Relaxed structures from a DFT study of cyclo[C(CCH3)CCHCHCH] adsorbed on Si-terminated NiSi2(111)

They can include metastable forms and reference structures, such as a clean host or a free molecule. Learned potentials proposed many of the starting structures, and made any amorphous part.

A slab (C7H6Ni36Si72), relaxed in rev-vdW-DF2 with the first 54 atoms held:
121
Lattice="11.5344 0 0 -5.7672 9.9891 0 0 0 30" pbc="T T F"
Si 0 2.22 6
Si 3.845 2.22 6
Si 7.69 2.22 6
Si -1.922 5.55 6
Si 1.922 5.55 6
Si 5.767 5.55 6
Si -3.845 8.879 6
Si 0 8.879 6
Si 3.845 8.879 6
Ni 1.922 1.11 6.785
Ni 5.767 1.11 6.785
Ni 9.612 1.11 6.785
Ni 0 4.44 6.785
Ni 3.845 4.44 6.785
Ni 7.69 4.44 6.785
Ni -1.922 7.769 6.785
Ni 1.922 7.769 6.785
Ni 5.767 7.769 6.785
Si 0 0 7.57
Si 3.845 0 7.57
Si 7.69 0 7.57
Si -1.922 3.33 7.57
Si 1.922 3.33 7.57
Si 5.767 3.33 7.57
Si -3.845 6.659 7.57
Si 0 6.659 7.57
Si 3.845 6.659 7.57
Si 1.922 1.11 9.139
Si 5.767 1.11 9.139
Si 9.612 1.11 9.139
Si 0 4.44 9.139
Si 3.845 4.44 9.139
Si 7.69 4.44 9.139
Si -1.922 7.769 9.139
Si 1.922 7.769 9.139
Si 5.767 7.769 9.139
Ni 0 0 9.924
Ni 3.845 0 9.924
Ni 7.69 0 9.924
Ni -1.922 3.33 9.924
Ni 1.922 3.33 9.924
Ni 5.767 3.33 9.924
Ni -3.845 6.659 9.924
Ni 0 6.659 9.924
Ni 3.845 6.659 9.924
Si 0 2.22 10.709
Si 3.845 2.22 10.709
Si 7.69 2.22 10.709
Si -1.922 5.55 10.709
Si 1.922 5.55 10.709
Si 5.767 5.55 10.709
Si -3.845 8.879 10.709
Si 0 8.879 10.709
Si 3.845 8.879 10.709
Si -1.891 3.311 12.275
Si 1.956 3.314 12.276
Si 5.791 3.317 12.261
Si -3.804 6.65 12.277
Si 0.035 6.639 12.273
Si 3.874 6.645 12.273
Si -5.73 9.97 12.286
Si -1.881 9.973 12.286
Si 1.939 9.956 12.271
Ni 7.7 2.194 13.025
Ni 5.801 5.532 13.048
Ni 0.035 2.205 13.062
Ni 3.887 2.218 13.068
Ni -1.881 5.53 13.055
Ni 1.962 5.533 13.057
Ni 0.034 8.84 13.103
Ni -3.794 8.865 13.069
Ni 3.864 8.861 13.054
Si 1.967 1.098 13.842
Si 9.631 1.1 13.792
Si 7.725 4.414 13.8
Si 5.806 7.759 13.813
Si 5.795 1.081 13.863
Si 0.046 4.43 13.856
Si 3.887 4.435 13.875
Si -1.892 7.733 13.907
Si 1.969 7.739 13.904
Si 7.709 2.187 15.396
Si -1.844 5.507 15.447
Si 1.972 5.517 15.444
Si 5.843 5.54 15.41
Si 3.899 8.844 15.436
Si 0.053 2.216 15.451
Si 3.921 2.234 15.455
Si 0.068 8.818 15.502
Si -3.739 8.877 15.478
Ni 2.002 1.128 16.129
Ni 9.625 1.109 16.054
Ni 7.753 4.394 16.069
Ni 5.876 7.782 16.072
Ni 5.808 1.058 16.169
Ni 0.067 4.412 16.168
Ni 3.931 4.484 16.194
Ni -1.868 7.707 16.24
Ni 2.037 7.717 16.241
Si 0.022 0.027 16.804
Si -1.888 3.296 16.873
Si 2.007 3.332 16.898
Si 5.839 3.293 16.887
Si 0.081 6.618 16.933
Si -1.887 9.961 16.931
Si 1.996 9.973 16.895
Si 7.719 6.558 16.983
Si 4.017 6.688 17.059
C 5.573 7.331 18.044
H 6.273 5.227 18.497
C 6.527 6.295 18.601
C 5.632 9.798 18.636
C 5.706 8.472 18.99
H -0.707 1.774 19.297
C -0.035 0.952 19.598
H 0.985 1.376 19.617
C 6.834 6.729 19.969
C 6.297 7.953 20.215
H -0.303 0.656 20.622
H 7.433 6.141 20.665
H 6.418 8.529 21.132

A slab (C7H6Ni36Si72), relaxed in rev-vdW-DF2 with the first 54 atoms held:
121
Lattice="11.5344 0 0 -5.7672 9.9891 0 0 0 30" pbc="T T F"
Si 0 2.22 6
Si 3.845 2.22 6
Si 7.69 2.22 6
Si -1.922 5.55 6
Si 1.922 5.55 6
Si 5.767 5.55 6
Si -3.845 8.879 6
Si 0 8.879 6
Si 3.845 8.879 6
Ni 1.922 1.11 6.785
Ni 5.767 1.11 6.785
Ni 9.612 1.11 6.785
Ni 0 4.44 6.785
Ni 3.845 4.44 6.785
Ni 7.69 4.44 6.785
Ni -1.922 7.769 6.785
Ni 1.922 7.769 6.785
Ni 5.767 7.769 6.785
Si 0 0 7.57
Si 3.845 0 7.57
Si 7.69 0 7.57
Si -1.922 3.33 7.57
Si 1.922 3.33 7.57
Si 5.767 3.33 7.57
Si -3.845 6.659 7.57
Si 0 6.659 7.57
Si 3.845 6.659 7.57
Si 1.922 1.11 9.139
Si 5.767 1.11 9.139
Si 9.612 1.11 9.139
Si 0 4.44 9.139
Si 3.845 4.44 9.139
Si 7.69 4.44 9.139
Si -1.922 7.769 9.139
Si 1.922 7.769 9.139
Si 5.767 7.769 9.139
Ni 0 0 9.924
Ni 3.845 0 9.924
Ni 7.69 0 9.924
Ni -1.922 3.33 9.924
Ni 1.922 3.33 9.924
Ni 5.767 3.33 9.924
Ni -3.845 6.659 9.924
Ni 0 6.659 9.924
Ni 3.845 6.659 9.924
Si 0 2.22 10.709
Si 3.845 2.22 10.709
Si 7.69 2.22 10.709
Si -1.922 5.55 10.709
Si 1.922 5.55 10.709
Si 5.767 5.55 10.709
Si -3.845 8.879 10.709
Si 0 8.879 10.709
Si 3.845 8.879 10.709
Si -1.886 3.317 12.278
Si 1.96 3.325 12.266
Si 5.801 3.311 12.272
Si -3.814 6.641 12.281
Si 0.026 6.643 12.279
Si 3.867 6.632 12.268
Si -5.732 9.969 12.275
Si -1.893 9.97 12.28
Si 1.949 9.963 12.278
Ni 0.058 2.216 13.04
Ni 3.874 8.836 13.046
Ni 3.88 2.212 13.052
Ni 7.724 2.2 13.062
Ni -1.889 5.528 13.068
Ni 1.945 5.535 13.082
Ni 5.789 5.525 13.054
Ni -3.816 8.861 13.064
Ni 0.032 8.859 13.064
Si 9.664 1.083 13.742
Si 5.797 1.089 13.836
Si 7.719 4.424 13.838
Si 1.971 1.093 13.85
Si 0.027 4.419 13.882
Si 3.869 4.424 13.864
Si -1.889 7.748 13.865
Si 5.804 7.738 13.853
Si 1.952 7.755 13.877
Si 0.1 2.191 15.432
Si 3.905 2.207 15.437
Si 5.803 5.506 15.437
Si 3.909 8.822 15.441
Si 7.761 2.172 15.453
Si -1.88 5.514 15.483
Si 1.937 5.536 15.469
Si -3.794 8.848 15.453
Si 0.044 8.852 15.476
Ni 9.741 1.05 15.969
Ni 5.821 1.091 16.119
Ni 7.722 4.402 16.122
Ni 2.011 1.081 16.16
Ni 0.016 4.394 16.197
Ni 3.863 4.427 16.174
Ni -1.879 7.738 16.17
Ni 5.827 7.713 16.16
Ni 1.964 7.77 16.189
Si 7.83 0.06 16.916
Si 9.608 3.181 16.918
Si 1.947 3.297 16.895
Si 5.805 3.302 16.895
Si -3.8 6.607 16.889
Si 0.05 6.634 16.929
Si 3.883 6.652 16.893
Si -5.717 9.966 16.878
Si -1.849 9.968 16.89
C 8.061 0.55 18.687
C 9.21 2.913 18.756
H -1.949 5.023 19.061
C 8.589 1.811 19.304
C -1.875 4.07 19.612
H 1.393 8.761 19.603
C 1.842 9.748 19.722
H -0.809 3.951 19.874
H 9.083 4.171 20.54
C 8.368 1.654 20.745
C 7.807 0.433 20.986
H 8.648 2.382 21.5
H 7.557 0.021 21.962

A slab (C7H6Ni36Si72), relaxed in rev-vdW-DF2 with the first 54 atoms held:
121
Lattice="11.5344 0 0 -5.7672 9.9891 0 0 0 30" pbc="T T F"
Si 0 2.22 6
Si 3.845 2.22 6
Si 7.69 2.22 6
Si -1.922 5.55 6
Si 1.922 5.55 6
Si 5.767 5.55 6
Si -3.845 8.879 6
Si 0 8.879 6
Si 3.845 8.879 6
Ni 1.922 1.11 6.785
Ni 5.767 1.11 6.785
Ni 9.612 1.11 6.785
Ni 0 4.44 6.785
Ni 3.845 4.44 6.785
Ni 7.69 4.44 6.785
Ni -1.922 7.769 6.785
Ni 1.922 7.769 6.785
Ni 5.767 7.769 6.785
Si 0 0 7.57
Si 3.845 0 7.57
Si 7.69 0 7.57
Si -1.922 3.33 7.57
Si 1.922 3.33 7.57
Si 5.767 3.33 7.57
Si -3.845 6.659 7.57
Si 0 6.659 7.57
Si 3.845 6.659 7.57
Si 1.922 1.11 9.139
Si 5.767 1.11 9.139
Si 9.612 1.11 9.139
Si 0 4.44 9.139
Si 3.845 4.44 9.139
Si 7.69 4.44 9.139
Si -1.922 7.769 9.139
Si 1.922 7.769 9.139
Si 5.767 7.769 9.139
Ni 0 0 9.924
Ni 3.845 0 9.924
Ni 7.69 0 9.924
Ni -1.922 3.33 9.924
Ni 1.922 3.33 9.924
Ni 5.767 3.33 9.924
Ni -3.845 6.659 9.924
Ni 0 6.659 9.924
Ni 3.845 6.659 9.924
Si 0 2.22 10.709
Si 3.845 2.22 10.709
Si 7.69 2.22 10.709
Si -1.922 5.55 10.709
Si 1.922 5.55 10.709
Si 5.767 5.55 10.709
Si -3.845 8.879 10.709
Si 0 8.879 10.709
Si 3.845 8.879 10.709
Si -1.896 3.319 12.266
Si 1.957 3.313 12.271
Si 5.798 3.31 12.272
Si -3.813 6.643 12.273
Si 0.037 6.643 12.273
Si 3.878 6.643 12.266
Si -5.733 9.971 12.274
Si -1.882 9.967 12.28
Si 1.951 9.973 12.284
Ni 0.023 2.211 13.047
Ni 5.798 5.529 13.046
Ni 3.881 2.2 13.066
Ni 7.727 2.213 13.064
Ni -1.887 5.535 13.06
Ni 1.963 5.529 13.055
Ni -3.804 8.856 13.069
Ni 0.036 8.851 13.088
Ni 3.888 8.859 13.068
Si 1.948 1.101 13.808
Si 5.809 1.094 13.844
Si 9.644 1.092 13.849
Si 0.037 4.428 13.843
Si 3.885 4.425 13.851
Si 7.726 4.434 13.857
Si -1.88 7.743 13.878
Si 1.971 7.742 13.86
Si 5.812 7.744 13.865
Si 0.031 2.204 15.422
Si 7.739 2.232 15.445
Si -1.863 5.522 15.432
Si 1.983 5.522 15.428
Si 5.779 5.509 15.419
Si -3.786 8.845 15.437
Si 3.891 2.217 15.458
Si 0.083 8.852 15.483
Si 3.92 8.863 15.454
Ni 1.94 1.093 16.077
Ni 5.829 1.111 16.135
Ni 0.047 4.418 16.144
Ni 9.651 1.093 16.152
Ni 3.88 4.417 16.165
Ni 7.733 4.474 16.166
Ni -1.826 7.722 16.2
Ni 2.015 7.745 16.166
Ni 5.848 7.737 16.182
Si 3.886 0.013 16.814
Si -1.882 3.303 16.885
Si 1.955 3.294 16.89
Si 5.826 3.333 16.918
Si 0.129 6.604 16.932
Si 3.925 6.632 16.897
Si -5.719 9.981 16.899
Si 1.968 9.981 16.898
Si -3.789 6.683 16.953
C -2.404 7.322 18.18
C -2.199 9.826 18.639
H -2.016 5.188 18.762
H 3.366 1.935 19.093
C -2.075 6.236 19.057
C -2.389 8.527 19.068
C 3.689 0.998 19.574
H 4.744 1.142 19.869
C -2.009 6.691 20.392
C -2.228 8.062 20.415
H 3.095 0.859 20.489
H -1.809 6.059 21.256
H -2.179 8.702 21.293
